Relaxed structures from a DFT study of Co at the Σ5 (210)[001] symmetric tilt grain boundary in fcc Ir

They can include metastable forms and reference structures, such as a clean host or a free molecule. Learned potentials proposed many of the starting structures, and made any amorphous part.

A periodic cell (CoIr149, net moment 2.5 μB), relaxed in r2SCAN with the first 25 atoms held:
150
Lattice="9.6125 4.2988 0 0 8.5976 0 0 0 26.6006" pbc="T T T"
Ir 0 0.479 1.174
Ir 1.923 4.778 1.174
Ir 5.767 4.778 1.174
Ir 3.845 9.077 1.174
Ir 7.69 9.077 1.174
Ir 0 3.017 1.84
Ir 3.845 3.017 1.84
Ir 1.923 7.316 1.84
Ir 5.767 7.316 1.84
Ir 7.69 11.615 1.84
Ir 0 2.996 24.702
Ir 3.845 2.996 24.702
Ir 1.923 7.295 24.702
Ir 5.767 7.295 24.702
Ir 7.69 11.594 24.702
Ir 0 0.45 25.368
Ir 1.923 4.749 25.368
Ir 5.767 4.749 25.368
Ir 3.845 9.048 25.368
Ir 7.69 9.048 25.368
Ir 1.922 2.208 26.577
Ir 0 6.507 26.577
Ir 3.845 6.507 26.577
Ir 7.69 6.507 26.577
Ir 5.767 10.806 26.577
Ir 1.922 1.298 2.752
Ir 0 5.597 2.754
Ir 3.845 5.597 2.754
Ir 7.69 5.598 2.751
Ir 5.767 9.897 2.751
Ir 5.767 3.858 3.649
Ir 0 8.155 3.65
Ir 3.845 8.155 3.65
Ir 7.69 8.156 3.649
Ir 1.922 3.857 3.65
Ir 0.001 2.155 4.457
Ir 3.844 2.155 4.457
Ir 1.922 6.453 4.462
Ir 5.768 6.454 4.458
Ir 7.689 10.753 4.458
Ir 0 4.73 5.336
Ir 3.844 4.73 5.336
Ir 7.69 4.73 5.332
Ir 1.922 9.027 5.334
Ir 5.767 9.028 5.332
Ir 1.922 3.014 6.241
Ir 5.766 3.014 6.239
Ir -0.001 7.311 6.241
Ir 3.845 7.311 6.241
Ir 7.691 7.313 6.239
Ir 0 1.305 7.016
Ir 1.922 5.6 7.031
Ir 5.769 5.604 7.017
Ir 3.844 9.903 7.016
Ir 7.688 9.903 7.017
Ir 0.002 3.886 7.93
Ir 3.844 3.886 7.93
Ir 7.691 3.887 7.921
Ir 1.923 8.185 7.923
Ir 5.767 8.186 7.921
Ir 1.922 2.166 8.804
Ir 0 6.457 8.804
Ir 3.845 6.457 8.804
Ir 7.695 6.464 8.798
Ir 5.761 10.763 8.797
Ir 0.002 0.462 9.6
Ir 1.922 4.753 9.633
Ir 5.767 4.763 9.602
Ir 3.842 9.06 9.6
Ir 7.689 9.062 9.602
Ir 0.011 3.017 10.527
Ir 3.834 3.016 10.527
Ir 1.922 7.316 10.499
Ir 5.768 7.317 10.495
Ir 7.689 11.616 10.495
Ir 1.922 1.305 11.429
Ir 0.009 5.596 11.437
Ir 3.835 5.596 11.437
Ir 7.688 5.598 11.406
Ir 5.769 9.896 11.405
Ir 5.772 3.845 12.069
Ir 3.848 8.143 12.069
Ir 7.684 8.144 12.069
Ir 9.608 12.442 12.069
Ir 1.923 3.836 12.151
Ir 3.851 2.09 13.259
Ir 1.923 6.383 13.294
Ir 5.775 6.394 13.263
Ir 9.607 6.389 13.26
Ir 7.682 10.693 13.263
Ir 5.761 3.837 14.471
Co 1.923 3.855 14.517
Ir 3.85 8.133 14.471
Ir 7.699 8.136 14.471
Ir 9.61 12.432 14.471
Ir 1.924 1.295 15.14
Ir 3.853 5.59 15.136
Ir 7.694 5.597 15.132
Ir 5.765 9.895 15.133
Ir 9.606 9.889 15.136
Ir 0.018 3.012 16.002
Ir 3.828 3.012 16.001
Ir 1.923 7.298 16.03
Ir 5.774 7.317 16.046
Ir 7.685 11.617 16.047
Ir 0.002 0.455 16.935
Ir 1.923 4.748 16.906
Ir 5.77 4.745 16.935
Ir 7.688 9.045 16.935
Ir 3.844 9.053 16.935
Ir 1.923 2.159 17.724
Ir -0.001 6.445 17.737
Ir 3.846 6.445 17.738
Ir 7.694 6.451 17.75
Ir 5.764 10.749 17.75
Ir 0.005 3.875 18.608
Ir 3.842 3.874 18.609
Ir 7.693 3.875 18.623
Ir 1.923 8.174 18.618
Ir 5.766 8.174 18.622
Ir 0.002 1.291 19.521
Ir 1.922 5.588 19.514
Ir 5.772 5.59 19.515
Ir 3.843 9.889 19.521
Ir 7.685 9.889 19.515
Ir 1.923 3 20.296
Ir 5.766 2.998 20.304
Ir 0 7.294 20.3
Ir 3.847 7.294 20.299
Ir 7.693 7.298 20.304
Ir 3.846 4.712 21.204
Ir 7.691 4.712 21.208
Ir 1.922 9.012 21.207
Ir 5.766 9.011 21.208
Ir 9.611 9.01 21.204
Ir 0.001 2.137 22.082
Ir 3.845 2.137 22.082
Ir 1.923 6.433 22.075
Ir 5.769 6.434 22.081
Ir 7.69 10.733 22.081
Ir 1.922 3.834 22.893
Ir 5.768 3.836 22.89
Ir 0 8.134 22.891
Ir 3.845 8.133 22.891
Ir 7.689 8.135 22.89
Ir 1.922 1.276 23.787
Ir 0 5.575 23.785
Ir 3.845 5.575 23.784
Ir 7.69 5.577 23.788
Ir 5.767 9.876 23.788

A periodic cell (CoIr149, net moment 2.5 μB), relaxed in r2SCAN with the first 25 atoms held:
150
Lattice="9.6125 4.2988 0 0 8.5976 0 0 0 26.6006" pbc="T T T"
Ir 0 0.479 1.174
Ir 1.923 4.778 1.174
Ir 5.767 4.778 1.174
Ir 3.845 9.077 1.174
Ir 7.69 9.077 1.174
Ir 0 3.017 1.84
Ir 3.845 3.017 1.84
Ir 1.923 7.316 1.84
Ir 5.767 7.316 1.84
Ir 7.69 11.615 1.84
Ir 0 2.996 24.702
Ir 3.845 2.996 24.702
Ir 1.923 7.295 24.702
Ir 5.767 7.295 24.702
Ir 7.69 11.594 24.702
Ir 0 0.45 25.368
Ir 1.923 4.749 25.368
Ir 5.767 4.749 25.368
Ir 3.845 9.048 25.368
Ir 7.69 9.048 25.368
Ir 1.922 2.208 26.577
Ir 0 6.507 26.577
Ir 3.845 6.507 26.577
Ir 7.69 6.507 26.577
Ir 5.767 10.806 26.577
Ir 1.922 1.299 2.753
Ir 0 5.599 2.755
Ir 3.845 5.598 2.755
Ir 7.69 5.6 2.751
Ir 5.767 9.899 2.751
Ir 1.922 3.858 3.647
Ir 5.768 3.861 3.649
Ir 0 8.158 3.648
Ir 3.845 8.158 3.648
Ir 7.689 8.16 3.649
Ir 0.001 2.16 4.459
Ir 3.844 2.159 4.458
Ir 1.922 6.456 4.466
Ir 5.768 6.457 4.459
Ir 7.689 10.756 4.459
Ir 3.846 4.734 5.336
Ir 7.691 4.734 5.332
Ir 1.922 9.034 5.333
Ir 5.766 9.033 5.332
Ir 9.611 9.033 5.336
Ir 1.923 3.021 6.244
Ir 5.765 3.021 6.235
Ir 0 7.316 6.24
Ir 3.845 7.316 6.24
Ir 7.692 7.32 6.235
Ir 0.002 1.312 7.018
Ir 1.922 5.609 7.027
Ir 5.773 5.611 7.024
Ir 3.843 9.91 7.018
Ir 7.685 9.91 7.024
Ir 0.005 3.893 7.932
Ir 3.841 3.893 7.932
Ir 7.693 3.894 7.918
Ir 1.923 8.193 7.923
Ir 5.765 8.193 7.918
Ir 1.922 2.179 8.816
Ir -0.001 6.464 8.803
Ir 3.846 6.464 8.803
Ir 7.694 6.47 8.791
Ir 5.764 10.769 8.79
Ir 0.001 0.474 9.602
Ir 1.923 4.766 9.633
Ir 5.77 4.765 9.602
Ir 3.843 9.072 9.603
Ir 7.687 9.064 9.603
Ir 0.017 3.026 10.538
Ir 3.828 3.026 10.538
Ir 1.923 7.313 10.511
Ir 5.774 7.332 10.493
Ir 7.684 11.632 10.492
Ir 1.923 1.307 11.402
Ir 3.853 5.604 11.404
Ir 7.692 5.611 11.409
Ir 5.765 9.909 11.408
Ir 9.604 9.903 11.404
Co 1.923 3.868 12.021
Ir 5.76 3.856 12.068
Ir 3.85 8.151 12.067
Ir 7.697 8.155 12.068
Ir 9.607 12.45 12.067
Ir 1.923 6.379 13.247
Ir 3.853 2.089 13.284
Ir 5.775 6.394 13.28
Ir 9.607 6.388 13.284
Ir 7.683 10.693 13.28
Ir 1.923 3.823 14.388
Ir 5.774 3.826 14.47
Ir 3.85 8.125 14.469
Ir 7.686 8.125 14.471
Ir 9.611 12.424 14.469
Ir 1.924 1.292 15.111
Ir 0.01 5.583 15.104
Ir 3.837 5.583 15.103
Ir 7.689 5.584 15.135
Ir 5.771 9.882 15.136
Ir 0.012 3.002 16.012
Ir 3.835 3.002 16.011
Ir 1.923 7.3 16.04
Ir 5.769 7.302 16.045
Ir 7.69 11.601 16.044
Ir 0.004 0.444 16.937
Ir 1.923 4.734 16.906
Ir 5.768 4.744 16.936
Ir 3.843 9.042 16.937
Ir 7.691 9.043 16.936
Ir 1.923 2.147 17.735
Ir 0.001 6.438 17.735
Ir 3.845 6.438 17.735
Ir 7.696 6.445 17.742
Ir 5.762 10.744 17.742
Ir 0.002 3.868 18.611
Ir 3.845 3.868 18.611
Ir 7.692 3.869 18.619
Ir 1.923 8.166 18.617
Ir 5.768 8.168 18.619
Ir 0.001 1.285 19.522
Ir 1.922 5.579 19.507
Ir 5.769 5.583 19.521
Ir 3.844 9.882 19.522
Ir 7.688 9.882 19.521
Ir 1.924 2.992 20.298
Ir 5.767 2.992 20.3
Ir 0.001 7.289 20.298
Ir 3.846 7.289 20.298
Ir 7.692 7.291 20.3
Ir 0 4.708 21.204
Ir 3.845 4.707 21.204
Ir 7.69 4.708 21.208
Ir 1.922 9.005 21.205
Ir 5.767 9.006 21.208
Ir 0.001 2.133 22.083
Ir 3.845 2.132 22.083
Ir 1.923 6.429 22.078
Ir 5.769 6.431 22.082
Ir 7.689 10.73 22.082
Ir 1.922 3.833 22.889
Ir 5.767 3.833 22.89
Ir 0.001 8.131 22.889
Ir 3.845 8.131 22.889
Ir 7.69 8.132 22.89
Ir 1.923 1.275 23.787
Ir 0 5.574 23.785
Ir 3.845 5.573 23.785
Ir 7.69 5.575 23.787
Ir 5.767 9.874 23.787

A periodic cell (CoIr149, net moment 2.4 μB), relaxed in r2SCAN with the first 25 atoms held:
150
Lattice="9.6125 4.2988 0 0 8.5976 0 0 0 26.6006" pbc="T T T"
Ir 0 0.479 1.174
Ir 1.923 4.778 1.174
Ir 5.767 4.778 1.174
Ir 3.845 9.077 1.174
Ir 7.69 9.077 1.174
Ir 0 3.017 1.84
Ir 3.845 3.017 1.84
Ir 1.923 7.316 1.84
Ir 5.767 7.316 1.84
Ir 7.69 11.615 1.84
Ir 0 2.996 24.702
Ir 3.845 2.996 24.702
Ir 1.923 7.295 24.702
Ir 5.767 7.295 24.702
Ir 7.69 11.594 24.702
Ir 0 0.45 25.368
Ir 1.923 4.749 25.368
Ir 5.767 4.749 25.368
Ir 3.845 9.048 25.368
Ir 7.69 9.048 25.368
Ir 1.922 2.208 26.577
Ir 0 6.507 26.577
Ir 3.845 6.507 26.577
Ir 7.69 6.507 26.577
Ir 5.767 10.806 26.577
Ir 0 5.6 2.748
Ir 3.845 5.601 2.75
Ir 7.69 5.6 2.748
Ir 1.921 1.302 2.75
Ir 5.769 9.899 2.75
Ir 1.921 3.86 3.646
Ir 5.768 3.86 3.646
Ir 0.001 8.159 3.644
Ir 3.845 8.162 3.65
Ir 7.689 8.159 3.644
Ir 3.845 2.159 4.456
Ir 1.923 6.458 4.456
Ir 5.766 6.458 4.455
Ir 9.61 6.457 4.461
Ir 7.692 10.756 4.461
Ir 0.001 4.734 5.325
Ir 3.844 4.734 5.33
Ir 7.688 4.734 5.325
Ir 1.923 9.033 5.334
Ir 5.766 9.032 5.334
Ir 1.922 3.014 6.235
Ir 5.768 3.014 6.235
Ir -0.001 7.316 6.228
Ir 3.845 7.326 6.245
Ir 7.69 7.316 6.227
Ir 1.924 5.609 7.012
Ir 5.766 5.609 7.012
Ir 9.611 5.604 7.012
Ir 3.845 9.908 7.038
Ir 7.691 9.903 7.013
Ir 3.845 3.882 7.922
Ir 7.692 3.898 7.913
Ir 1.934 8.196 7.927
Ir 5.756 8.195 7.927
Ir 9.61 8.197 7.912
Ir 1.932 2.16 8.795
Ir 0.002 6.474 8.787
Ir 3.845 6.484 8.795
Ir 7.687 6.474 8.787
Ir 5.757 10.758 8.795
Ir 0.011 0.474 9.589
Ir 1.922 4.773 9.592
Ir 5.768 4.773 9.593
Co 3.844 9.083 9.571
Ir 7.678 9.072 9.589
Ir 0.001 3.028 10.485
Ir 3.844 3.013 10.489
Ir 1.931 7.339 10.486
Ir 5.757 7.339 10.485
Ir 7.688 11.625 10.485
Ir 1.928 1.305 11.389
Ir -0.001 5.609 11.398
Ir 3.844 5.625 11.392
Ir 7.689 5.609 11.398
Ir 5.76 9.902 11.389
Ir 3.844 8.187 12.021
Ir 1.919 3.854 12.058
Ir 5.77 3.854 12.058
Ir 7.695 8.158 12.061
Ir 9.606 12.457 12.062
Ir 3.845 2.093 13.247
Ir 0.003 2.095 13.272
Ir 1.915 6.386 13.277
Ir 5.776 6.386 13.277
Ir 7.686 10.693 13.271
Ir 3.846 8.119 14.444
Ir 1.924 3.822 14.467
Ir 5.769 3.822 14.467
Ir 0.001 8.114 14.468
Ir 7.691 8.114 14.467
Ir 1.923 1.282 15.127
Ir 3.846 5.583 15.13
Ir 7.694 5.579 15.133
Ir 5.768 9.88 15.127
Ir 9.611 9.878 15.133
Ir 0.002 3 16.043
Ir 3.846 3.002 16.042
Ir 1.925 7.298 16.037
Ir 5.766 7.298 16.036
Ir 7.689 11.597 16.043
Ir 0.002 0.44 16.936
Ir 1.922 4.74 16.939
Ir 5.769 4.739 16.939
Ir 3.846 9.033 16.922
Ir 7.689 9.038 16.936
Ir 1.924 2.139 17.745
Ir 0.001 6.44 17.747
Ir 3.845 6.439 17.745
Ir 7.689 6.44 17.747
Ir 5.766 10.737 17.745
Ir 0.001 3.866 18.622
Ir 3.846 3.866 18.622
Ir 7.691 3.866 18.621
Ir 1.925 8.165 18.62
Ir 5.767 8.165 18.62
Ir 1.922 5.581 19.525
Ir 5.767 5.581 19.525
Ir 9.611 5.581 19.524
Ir 3.845 9.878 19.522
Ir 7.69 9.879 19.524
Ir 1.924 2.989 20.304
Ir 5.768 2.989 20.304
Ir 0.001 7.289 20.304
Ir 3.846 7.289 20.303
Ir 7.691 7.289 20.304
Ir 0 4.706 21.21
Ir 3.845 4.705 21.209
Ir 7.69 4.706 21.209
Ir 1.922 9.005 21.209
Ir 5.767 9.005 21.209
Ir 0 2.131 22.084
Ir 3.845 2.131 22.084
Ir 1.923 6.43 22.084
Ir 5.768 6.43 22.084
Ir 7.691 10.729 22.084
Ir 1.922 3.832 22.892
Ir 5.768 3.831 22.892
Ir 0 8.131 22.892
Ir 3.845 8.13 22.892
Ir 7.69 8.13 22.892
Ir 1.922 1.275 23.788
Ir 0 5.574 23.788
Ir 3.845 5.574 23.788
Ir 7.69 5.574 23.788
Ir 5.768 9.872 23.788

A periodic cell (CoIr149, net moment 2.4 μB), relaxed in r2SCAN with the first 25 atoms held:
150
Lattice="9.6125 4.2988 0 0 8.5976 0 0 0 26.6006" pbc="T T T"
Ir 0 0.479 1.174
Ir 1.923 4.778 1.174
Ir 5.767 4.778 1.174
Ir 3.845 9.077 1.174
Ir 7.69 9.077 1.174
Ir 0 3.017 1.84
Ir 3.845 3.017 1.84
Ir 1.923 7.316 1.84
Ir 5.767 7.316 1.84
Ir 7.69 11.615 1.84
Ir 0 2.996 24.702
Ir 3.845 2.996 24.702
Ir 1.923 7.295 24.702
Ir 5.767 7.295 24.702
Ir 7.69 11.594 24.702
Ir 0 0.45 25.368
Ir 1.923 4.749 25.368
Ir 5.767 4.749 25.368
Ir 3.845 9.048 25.368
Ir 7.69 9.048 25.368
Ir 1.922 2.208 26.577
Ir 0 6.507 26.577
Ir 3.845 6.507 26.577
Ir 7.69 6.507 26.577
Ir 5.767 10.806 26.577
Ir 1.922 1.298 2.751
Ir 0 5.597 2.751
Ir 3.845 5.597 2.751
Ir 7.69 5.597 2.75
Ir 5.768 9.896 2.751
Ir 1.922 3.856 3.647
Ir 5.767 3.856 3.647
Ir 0 8.155 3.647
Ir 3.845 8.155 3.647
Ir 7.69 8.155 3.647
Ir 0 2.154 4.456
Ir 3.845 2.154 4.456
Ir 1.922 6.453 4.456
Ir 5.767 6.453 4.456
Ir 7.69 10.752 4.456
Ir -0.001 4.728 5.33
Ir 3.844 4.728 5.331
Ir 7.689 4.728 5.33
Ir 1.922 9.027 5.331
Ir 5.767 9.027 5.331
Ir 1.922 3.011 6.235
Ir 5.767 3.011 6.235
Ir 0 7.311 6.235
Ir 3.845 7.31 6.236
Ir 7.689 7.311 6.235
Ir 1.922 5.602 7.013
Ir 5.767 5.602 7.013
Ir 9.611 5.601 7.015
Ir 3.845 9.899 7.016
Ir 7.69 9.9 7.015
Ir 0 3.884 7.919
Ir 3.845 3.884 7.919
Ir 7.69 3.884 7.919
Ir 1.924 8.183 7.921
Ir 5.766 8.183 7.921
Ir 1.924 2.159 8.795
Ir 0.001 6.459 8.793
Ir 3.845 6.458 8.795
Ir 7.689 6.459 8.793
Ir 5.766 10.756 8.795
Ir 0.001 0.459 9.601
Ir 1.921 4.758 9.599
Ir 5.768 4.758 9.599
Ir 3.845 9.051 9.615
Ir 7.688 9.057 9.601
Ir 0 3.015 10.495
Ir 3.844 3.017 10.498
Ir 1.924 7.313 10.504
Ir 5.765 7.313 10.504
Ir 7.689 11.612 10.495
Ir 1.922 1.296 11.414
Ir 3.845 5.596 11.411
Ir 7.691 5.593 11.408
Ir 5.766 9.894 11.414
Ir 9.61 9.892 11.408
Ir 1.921 3.839 12.072
Ir 5.768 3.839 12.071
Ir 3.845 8.136 12.094
Ir 7.691 8.132 12.071
Ir 9.611 12.431 12.071
Ir 0.003 2.096 13.27
Ir 3.845 2.091 13.295
Ir 1.915 6.388 13.264
Ir 5.776 6.389 13.265
Ir 7.688 10.694 13.27
Ir 1.922 3.838 14.48
Ir 5.771 3.838 14.48
Ir 7.696 8.142 14.477
Ir 3.846 8.17 14.517
Ir 9.609 12.441 14.477
Ir 0 5.596 15.142
Ir 3.846 5.612 15.149
Ir 7.692 5.595 15.141
Ir 1.931 1.292 15.151
Ir 5.761 9.889 15.151
Ir 0.003 3.013 16.052
Ir 3.846 2.998 16.051
Ir 1.933 7.324 16.055
Ir 5.759 7.324 16.055
Ir 7.689 11.611 16.052
Ir 0.012 0.456 16.948
Ir 1.922 4.755 16.945
Ir 5.769 4.755 16.945
Ir 7.679 9.053 16.948
Co 3.846 9.066 16.964
Ir 1.933 2.142 17.745
Ir 3.845 6.465 17.746
Ir 5.759 10.74 17.744
Ir 0.003 6.455 17.752
Ir 7.688 6.455 17.752
Ir 3.846 3.864 18.619
Ir 7.693 3.88 18.627
Ir 1.935 8.178 18.614
Ir 5.757 8.178 18.613
Ir 9.611 8.179 18.628
Ir -0.001 1.285 19.526
Ir 1.924 5.589 19.526
Ir 5.766 5.589 19.526
Ir 3.845 9.888 19.5
Ir 7.691 9.883 19.526
Ir 1.923 2.993 20.303
Ir 5.769 2.992 20.304
Ir 0.001 7.295 20.311
Ir 3.846 7.304 20.294
Ir 7.691 7.295 20.311
Ir 0.002 4.712 21.214
Ir 3.845 4.712 21.209
Ir 7.688 4.712 21.214
Ir 1.924 9.011 21.206
Ir 5.766 9.011 21.206
Ir 3.846 2.137 22.084
Ir 1.924 6.436 22.084
Ir 5.767 6.436 22.084
Ir 9.61 6.435 22.079
Ir 7.693 10.734 22.079
Ir 1.922 3.836 22.893
Ir 5.769 3.835 22.893
Ir 0.002 8.135 22.895
Ir 3.845 8.138 22.89
Ir 7.689 8.135 22.895
Ir 1.921 1.278 23.788
Ir 0 5.577 23.791
Ir 3.845 5.578 23.788
Ir 7.69 5.577 23.791
Ir 5.769 9.876 23.788

A periodic cell (CoIr149, net moment 2.6 μB), relaxed in r2SCAN with the first 25 atoms held:
150
Lattice="9.6125 4.2988 0 0 8.5976 0 0 0 26.6006" pbc="T T T"
Ir 0 0.479 1.174
Ir 1.923 4.778 1.174
Ir 5.767 4.778 1.174
Ir 3.845 9.077 1.174
Ir 7.69 9.077 1.174
Ir 0 3.017 1.84
Ir 3.845 3.017 1.84
Ir 1.923 7.316 1.84
Ir 5.767 7.316 1.84
Ir 7.69 11.615 1.84
Ir 0 2.996 24.702
Ir 3.845 2.996 24.702
Ir 1.923 7.295 24.702
Ir 5.767 7.295 24.702
Ir 7.69 11.594 24.702
Ir 0 0.45 25.368
Ir 1.923 4.749 25.368
Ir 5.767 4.749 25.368
Ir 3.845 9.048 25.368
Ir 7.69 9.048 25.368
Ir 1.922 2.208 26.577
Ir 0 6.507 26.577
Ir 3.845 6.507 26.577
Ir 7.69 6.507 26.577
Ir 5.767 10.806 26.577
Ir 1.922 1.3 2.75
Ir 0 5.599 2.751
Ir 3.845 5.599 2.751
Ir 7.69 5.599 2.751
Ir 5.767 9.898 2.75
Ir 1.922 3.86 3.647
Ir 5.767 3.859 3.647
Ir 0 8.159 3.647
Ir 3.845 8.158 3.647
Ir 7.69 8.159 3.647
Ir 0 2.159 4.455
Ir 3.845 2.159 4.455
Ir 1.922 6.457 4.456
Ir 5.767 6.457 4.456
Ir 7.69 10.757 4.455
Ir 0 4.734 5.33
Ir 3.844 4.734 5.331
Ir 7.689 4.734 5.33
Ir 1.922 9.033 5.331
Ir 5.767 9.033 5.331
Ir 1.922 3.02 6.236
Ir 5.768 3.02 6.236
Ir 0 7.318 6.235
Ir 3.845 7.319 6.236
Ir 7.69 7.318 6.235
Ir 0 1.312 7.012
Ir 1.922 5.61 7.015
Ir 5.767 5.61 7.014
Ir 3.845 9.91 7.012
Ir 7.69 9.909 7.012
Ir 0.001 3.894 7.92
Ir 3.845 3.893 7.921
Ir 7.69 3.894 7.92
Ir 1.923 8.193 7.919
Ir 5.768 8.193 7.919
Ir 1.922 2.173 8.796
Ir -0.001 6.47 8.795
Ir 3.845 6.47 8.795
Ir 7.691 6.471 8.794
Ir 5.767 10.771 8.796
Ir 1.922 4.77 9.602
Ir 5.768 4.771 9.602
Ir 9.61 4.771 9.596
Ir 3.845 9.071 9.598
Ir 7.691 9.07 9.596
Ir 0.002 3.027 10.503
Ir 3.845 3.024 10.508
Ir 1.922 7.327 10.497
Ir 5.768 7.327 10.497
Ir 7.688 11.625 10.503
Ir 1.918 1.308 11.41
Ir 0.005 5.606 11.412
Ir 3.845 5.604 11.412
Ir 7.684 5.606 11.412
Ir 5.771 9.905 11.41
Ir 1.926 3.856 12.086
Ir 5.764 3.856 12.086
Ir 3.845 8.15 12.07
Ir 0.001 8.158 12.071
Ir 7.689 8.158 12.071
Ir 3.845 2.074 13.278
Ir 1.922 6.395 13.285
Ir 5.768 6.395 13.286
Ir 9.606 6.394 13.274
Ir 7.697 10.693 13.276
Ir 1.966 3.794 14.497
Ir 5.726 3.794 14.497
Ir 0 8.116 14.479
Ir 3.846 8.114 14.481
Ir 7.692 8.116 14.479
Ir 1.941 1.29 15.148
Ir 0.003 5.575 15.14
Ir 3.846 5.567 15.15
Ir 7.689 5.575 15.14
Ir 5.75 9.888 15.149
Ir 0.017 2.996 16.039
Ir 1.922 7.293 16.048
Ir 5.769 7.293 16.047
Ir 7.675 11.594 16.039
Co 3.845 2.988 16.055
Ir 0 0.438 16.942
Ir 1.935 4.728 16.94
Ir 5.757 4.728 16.939
Ir 7.691 9.036 16.942
Ir 3.845 9.059 16.93
Ir 1.932 2.144 17.745
Ir 3.845 6.426 17.75
Ir 7.692 6.44 17.749
Ir 5.759 10.742 17.745
Ir 9.611 10.739 17.748
Ir 0.001 3.862 18.622
Ir 3.846 3.865 18.613
Ir 7.691 3.861 18.622
Ir 1.925 8.162 18.62
Ir 5.766 8.163 18.62
Ir 0.003 1.281 19.525
Ir 1.923 5.578 19.526
Ir 5.767 5.577 19.525
Ir 3.845 9.886 19.516
Ir 7.686 9.879 19.525
Ir 1.923 2.992 20.304
Ir 5.768 2.992 20.304
Ir 0 7.288 20.308
Ir 3.846 7.288 20.303
Ir 7.692 7.288 20.308
Ir 3.845 4.708 21.218
Ir 7.694 4.707 21.205
Ir 1.924 9.006 21.208
Ir 5.766 9.005 21.208
Ir 9.608 9.006 21.205
Ir 0 2.132 22.086
Ir 3.845 2.134 22.081
Ir 1.921 6.431 22.085
Ir 5.77 6.431 22.085
Ir 7.691 10.73 22.086
Ir 1.92 3.832 22.894
Ir 5.77 3.831 22.894
Ir 0.001 8.13 22.894
Ir 3.845 8.133 22.892
Ir 7.689 8.131 22.894
Ir 1.922 1.276 23.788
Ir 0 5.574 23.788
Ir 3.845 5.571 23.781
Ir 7.69 5.574 23.788
Ir 5.768 9.873 23.788
